Relaxed surfaces of InSbCdTe (Pmn21)

Miller indices refer to the conventional cell with roughly a = 4.5 Å, b = 9.1 Å, c = 6.5 Å. A slab's termination, or an adsorbate's site, needn't be the most stable one. Unless it was free, the lattice is the bulk crystal's, which may come from another functional.

A (010) slab (4 Cd, 4 In, 4 Sb and 4 Te atoms), relaxed in r2SCAN+rVV10:
16
Lattice="4.5435 0 0 0 6.4547 0 0 0 30.3544" pbc="T T F"
Te 2.272 4.677 6.81
Cd 0 6.097 7.591
In 2.272 3.372 9.331
Sb 0 1.743 9.357
In 0 0.119 11.641
Sb 2.272 4.943 11.668
Cd 2.272 3.275 13.881
Te 0 1.598 14.068
Te 2.272 4.826 16.286
Cd 0 0.048 16.473
Sb 0 1.716 18.686
In 2.272 3.347 18.713
In 0 0.145 21.023
Sb 2.272 4.971 20.998
Cd 2.272 2.87 22.763
Te 0 1.45 23.544

A (100) slab (6 Cd, 6 In, 6 Sb and 6 Te atoms), relaxed in r2SCAN+rVV10:
24
Lattice="6.4547 0 0 0 9.121 0 0 0 25.7388" pbc="T T F"
Sb 5.081 1.139 6.699
Te 4.758 5.713 6.84
Cd 3.607 3.264 7.658
In 3.598 8.131 7.662
In 6.335 1.071 9.229
Cd 6.284 5.75 9.196
Te 1.463 3.438 9.452
Sb 1.531 7.936 9.501
Sb 4.819 1.197 11.621
Te 4.705 5.689 11.615
Cd 3.082 3.357 11.814
In 3.155 8.079 11.805
In 6.382 1.042 13.934
Cd 6.309 5.764 13.925
Te 1.478 3.432 14.124
Sb 1.592 7.924 14.118
Sb 4.759 1.185 16.238
Te 4.69 5.683 16.287
Cd 3.057 3.372 16.543
In 3.108 8.05 16.51
In 0.371 0.99 18.076
Cd 0.38 5.857 18.08
Te 1.53 3.408 18.899
Sb 1.854 7.982 19.04

A (122) slab (10 Cd, 10 In, 10 Sb and 10 Te atoms), relaxed in r2SCAN+rVV10 with the first 8 atoms held:
40
Lattice="11.1462 0 0 -3.7379 10.5302 0 0 0 23.6227" pbc="T T F"
Cd -0.034 4.892 11.748
Te 4.583 7.59 11.75
In 3.724 2.202 11.775
Te 8.304 4.968 11.756
Cd 7.391 7.634 11.812
Sb 0.936 10.132 11.819
Sb 0.953 2.321 11.869
In 3.707 10.272 11.875
Sb 8.17 4.706 6.813
Te 4.449 7.467 6.844
Sb 0.8 2.051 6.904
Te 0.778 10.159 6.941
Cd 7.1 7.108 7.626
In -0.356 4.487 7.653
Cd 3.452 9.881 7.729
In 3.427 2.056 7.792
In 7.49 3.603 9.317
Cd 3.716 6.315 9.287
Te 0.864 6.297 9.427
Te -2.843 8.888 9.433
Cd -0.008 9.019 9.423
In 0.063 1.086 9.488
Sb 8.411 0.975 9.558
Sb 4.69 3.715 9.6
Te 0.981 6.316 13.987
Te 4.602 3.689 14.06
Sb -2.693 8.873 14.057
In 0.021 0.938 14.162
Sb 8.371 1.001 14.203
Cd 7.433 3.622 14.155
Cd 3.833 6.452 14.296
In 0.109 9.028 14.307
Cd -0.272 4.614 15.768
Cd 3.593 1.826 15.896
In 7.088 7.347 15.899
In 3.475 9.773 16.034
Te 0.861 2.216 16.55
Te 8.242 4.881 16.581
Sb 4.519 7.33 16.876
Sb 0.815 9.961 16.852

A (010) slab (6 Cd, 6 In, 6 Sb and 6 Te atoms), relaxed in r2SCAN+rVV10 with the first 8 atoms held:
24
Lattice="4.5435 0 0 0 6.4547 0 0 0 39.4754" pbc="T T F"
Te 2.272 4.774 16.311
Cd 0 6.426 16.381
Sb 0 1.675 18.547
In 2.272 3.262 18.697
In 0 0.035 20.778
Sb 2.272 4.903 20.928
Cd 2.272 3.198 23.095
Te 0 1.546 23.164
Te 2.272 4.631 6.789
Cd 0 6.055 7.558
Sb 0 1.703 9.318
In 2.272 3.332 9.314
In 0 0.076 11.597
Sb 2.272 4.899 11.654
Cd 2.272 3.251 13.887
Te 0 1.561 14.019
Te 2.272 4.789 25.457
Cd 0 0.024 25.588
Sb 0 1.672 27.821
In 2.272 3.303 27.878
In 0 0.105 30.161
Sb 2.272 4.931 30.157
Cd 2.272 2.828 31.917
Te 0 1.404 32.687
